Relaxed structures: P6/mmm HfB2(0001) on Fm-3m Yb(100)

5 cells of HfB2(0001) on 3 of Yb(100), with [1-100] along [001]; the film is strained by +2.5% and −1.4% in the plane and +0.1% along its normal. The learned potential PET-MAD placed the film on the substrate, for up to three pairs of terminations. DFT then relaxed up to 6 Å on each side of the interface, with the rest of the substrate held and the rest of the film rigid, and the same atoms of each slab alone.

The interface (40 B, 20 Hf and 15 Yb atoms), relaxed in r2SCAN+rVV10:
75
Lattice="3.7827 3.7827 0 -7.5654 3.7827 0 0 0 40.32" pbc="T T F"
Yb -3.783 3.774 7.265
Yb 0 3.774 7.265
Yb -3.783 7.557 7.265
Yb -1.894 1.887 10.075
Yb -5.676 5.67 10.075
Yb -1.894 5.67 10.075
Yb 0 0 12.93
Yb -3.783 3.783 12.93
Yb 0 3.783 12.93
Yb -1.886 5.678 15.531
Yb -1.891 1.901 15.666
Yb -5.664 5.674 15.666
Yb -3.768 3.795 18.531
Yb -0.433 4.239 18.547
Yb -3.321 7.133 18.547
B -3.246 2.021 20.51
B -5.034 2.528 20.475
B -1.991 3.276 20.514
B -5.542 4.316 20.513
B -2.499 5.064 20.475
B -4.287 5.571 20.51
B 0.254 1.037 20.595
B -0.221 2.772 20.595
B 2.775 3.558 20.596
B 1.04 4.034 20.595
Hf -3.766 3.796 22.214
Hf -0.745 4.556 22.231
Hf -3.005 6.818 22.231
Hf -1.5 1.53 22.254
Hf 1.534 2.279 22.254
B 0.269 1.019 23.977
B -3.263 2.035 23.972
B -5.029 2.534 23.968
B -0.236 2.79 23.977
B -2.005 3.293 23.973
B 2.794 3.544 23.977
B 1.022 4.048 23.977
B -5.527 4.299 23.973
B -2.504 5.058 23.968
B -4.269 5.557 23.972
Hf -1.496 1.526 25.701
Hf 1.53 2.283 25.701
Hf -3.766 3.796 25.701
Hf -0.74 4.553 25.701
Hf -3.01 6.822 25.701
B 0.267 1.02 27.44
B -3.26 2.034 27.44
B -5.029 2.533 27.44
B -0.233 2.791 27.44
B -2.003 3.289 27.44
B 2.793 3.547 27.44
B 1.023 4.046 27.44
B -5.529 4.304 27.44
B -2.503 5.06 27.44
B -4.273 5.559 27.44
Hf -1.498 1.527 29.168
Hf 1.528 2.283 29.168
Hf -3.768 3.797 29.168
Hf -0.741 4.553 29.168
Hf -3.011 6.823 29.168
B 0.265 1.02 30.874
B -3.263 2.032 30.875
B -5.031 2.533 30.874
B -0.237 2.788 30.875
B -2.004 3.29 30.874
B 2.79 3.545 30.875
B 1.022 4.046 30.874
B -5.532 4.301 30.875
B -2.506 5.058 30.875
B -4.274 5.559 30.874
Hf -1.498 1.528 32.585
Hf 1.528 2.284 32.585
Hf -3.768 3.797 32.585
Hf -0.741 4.554 32.585
Hf -3.011 6.823 32.585

The strained slab of P6/mmm HfB2(0001) alone (40 B and 20 Hf atoms), relaxed in r2SCAN+rVV10:
60
Lattice="3.7827 3.7827 0 -7.5654 3.7827 0 0 0 25.6" pbc="T T F"
B 0.269 1.02 6.772
B -3.238 2.055 6.772
B -5.027 2.533 6.772
B -0.212 2.81 6.772
B -2 3.291 6.772
B 2.813 3.568 6.772
B 1.025 4.046 6.772
B -5.508 4.324 6.772
B -2.482 5.081 6.772
B -4.27 5.56 6.772
Hf -1.485 1.538 8.383
Hf 1.541 2.294 8.383
Hf -3.754 3.807 8.383
Hf -0.728 4.564 8.383
Hf -2.998 6.833 8.383
B 0.278 1.032 10.151
B -3.248 2.043 10.151
B -5.017 2.545 10.151
B -0.222 2.8 10.151
B -1.991 3.301 10.151
B 2.804 3.556 10.151
B 1.035 4.058 10.151
B -5.518 4.313 10.151
B -2.491 5.069 10.151
B -4.261 5.571 10.151
Hf -1.485 1.538 11.888
Hf 1.541 2.294 11.888
Hf -3.754 3.807 11.888
Hf -0.728 4.564 11.888
Hf -2.998 6.833 11.888
B 0.278 1.031 13.626
B -3.248 2.045 13.627
B -5.018 2.544 13.626
B -0.222 2.802 13.627
B -1.991 3.3 13.626
B 2.804 3.558 13.627
B 1.035 4.057 13.626
B -5.518 4.315 13.627
B -2.491 5.071 13.627
B -4.261 5.57 13.626
Hf -1.486 1.538 15.354
Hf 1.54 2.295 15.354
Hf -3.756 3.808 15.354
Hf -0.73 4.564 15.354
Hf -2.999 6.834 15.354
B 0.277 1.031 17.06
B -3.251 2.043 17.061
B -5.019 2.544 17.06
B -0.225 2.799 17.061
B -1.993 3.301 17.06
B 2.801 3.556 17.061
B 1.033 4.057 17.06
B -5.521 4.312 17.061
B -2.494 5.069 17.061
B -4.262 5.571 17.06
Hf -1.486 1.539 18.772
Hf 1.54 2.295 18.772
Hf -3.756 3.808 18.772
Hf -0.73 4.565 18.772
Hf -2.999 6.834 18.772

The interface (40 B, 20 Hf and 15 Yb atoms), relaxed in r2SCAN+rVV10:
75
Lattice="3.7827 3.7827 0 -7.5654 3.7827 0 0 0 40.32" pbc="T T F"
Yb -3.783 3.774 6.927
Yb 0 3.774 6.927
Yb -3.783 7.557 6.927
Yb -1.894 1.887 9.737
Yb -5.676 5.67 9.737
Yb -1.894 5.67 9.737
Yb 0 0 12.592
Yb -3.783 3.783 12.592
Yb 0 3.783 12.592
Yb -1.891 1.892 15.259
Yb 1.894 1.894 15.261
Yb -1.888 5.678 15.258
Yb 0.001 0 18.008
Yb -3.79 3.78 18.011
Yb 0.019 3.799 18.01
Hf -3.879 1.997 20.922
Hf -0.874 2.732 20.931
Hf 2.162 3.502 20.918
Hf -6.121 4.291 20.921
Hf -3.096 5.052 20.929
B -0.341 0.989 22.622
B -2.113 1.49 22.622
B 0.911 2.253 22.621
B -2.616 3.266 22.623
B -4.375 3.767 22.625
B 0.409 4.018 22.626
B -1.352 4.519 22.623
B -4.877 5.535 22.621
B -1.854 6.296 22.622
B -3.623 6.797 22.623
Hf -3.875 2.002 24.364
Hf -0.851 2.757 24.365
Hf 2.177 3.514 24.366
Hf -6.143 4.272 24.366
Hf -3.115 5.029 24.365
B -0.342 0.996 26.094
B -2.111 1.494 26.093
B 0.915 2.251 26.093
B -2.611 3.265 26.094
B -4.381 3.764 26.093
B 0.415 4.022 26.094
B -1.355 4.521 26.093
B -4.881 5.535 26.094
B -1.855 6.292 26.094
B -3.625 6.79 26.093
Hf -3.874 2.001 27.832
Hf -0.848 2.758 27.832
Hf 2.178 3.514 27.832
Hf -6.144 4.271 27.832
Hf -3.118 5.027 27.832
B -0.342 0.993 29.549
B -2.111 1.494 29.548
B 0.915 2.25 29.548
B -2.612 3.263 29.549
B -4.381 3.763 29.548
B 0.415 4.019 29.549
B -1.354 4.52 29.548
B -4.881 5.532 29.549
B -1.855 6.289 29.549
B -3.624 6.789 29.548
Hf -3.875 2 31.294
Hf -0.849 2.756 31.294
Hf 2.177 3.513 31.294
Hf -6.145 4.27 31.294
Hf -3.118 5.026 31.294
B -0.336 0.996 32.89
B -2.112 1.49 32.89
B 0.914 2.247 32.89
B -2.605 3.266 32.89
B -4.382 3.76 32.89
B 0.421 4.022 32.89
B -1.355 4.516 32.89
B -4.875 5.535 32.89
B -1.849 6.292 32.89
B -3.625 6.786 32.89

The strained slab of P6/mmm HfB2(0001) alone (40 B and 20 Hf atoms), relaxed in r2SCAN+rVV10:
60
Lattice="3.7827 3.7827 0 -7.5654 3.7827 0 0 0 25.6" pbc="T T F"
Hf -3.871 2.004 6.832
Hf -0.845 2.761 6.832
Hf 2.181 3.517 6.832
Hf -6.141 4.274 6.832
Hf -3.115 5.03 6.832
B -0.339 0.998 8.506
B -2.108 1.498 8.506
B 0.918 2.255 8.506
B -2.608 3.267 8.506
B -4.378 3.768 8.506
B 0.418 4.024 8.506
B -1.351 4.524 8.506
B -4.878 5.537 8.506
B -1.852 6.293 8.506
B -3.621 6.794 8.506
Hf -3.871 2.004 10.243
Hf -0.845 2.761 10.243
Hf 2.181 3.517 10.243
Hf -6.141 4.274 10.243
Hf -3.115 5.03 10.243
B -0.339 0.999 11.975
B -2.108 1.497 11.975
B 0.918 2.254 11.975
B -2.608 3.268 11.975
B -4.378 3.767 11.975
B 0.418 4.025 11.975
B -1.352 4.523 11.975
B -4.878 5.538 11.975
B -1.852 6.294 11.975
B -3.621 6.793 11.975
Hf -3.871 2.004 13.713
Hf -0.845 2.761 13.713
Hf 2.181 3.517 13.713
Hf -6.141 4.274 13.713
Hf -3.115 5.03 13.713
B -0.339 0.996 15.431
B -2.108 1.496 15.43
B 0.918 2.253 15.43
B -2.608 3.266 15.431
B -4.378 3.766 15.43
B 0.418 4.022 15.431
B -1.351 4.522 15.43
B -4.878 5.535 15.431
B -1.852 6.292 15.431
B -3.621 6.792 15.43
Hf -3.872 2.003 17.175
Hf -0.846 2.759 17.175
Hf 2.18 3.516 17.175
Hf -6.141 4.272 17.175
Hf -3.115 5.029 17.175
B -0.333 0.999 18.771
B -2.109 1.493 18.771
B 0.917 2.249 18.771
B -2.602 3.268 18.771
B -4.378 3.762 18.771
B 0.424 4.025 18.771
B -1.352 4.519 18.771
B -4.872 5.538 18.771
B -1.846 6.295 18.771
B -3.622 6.788 18.771
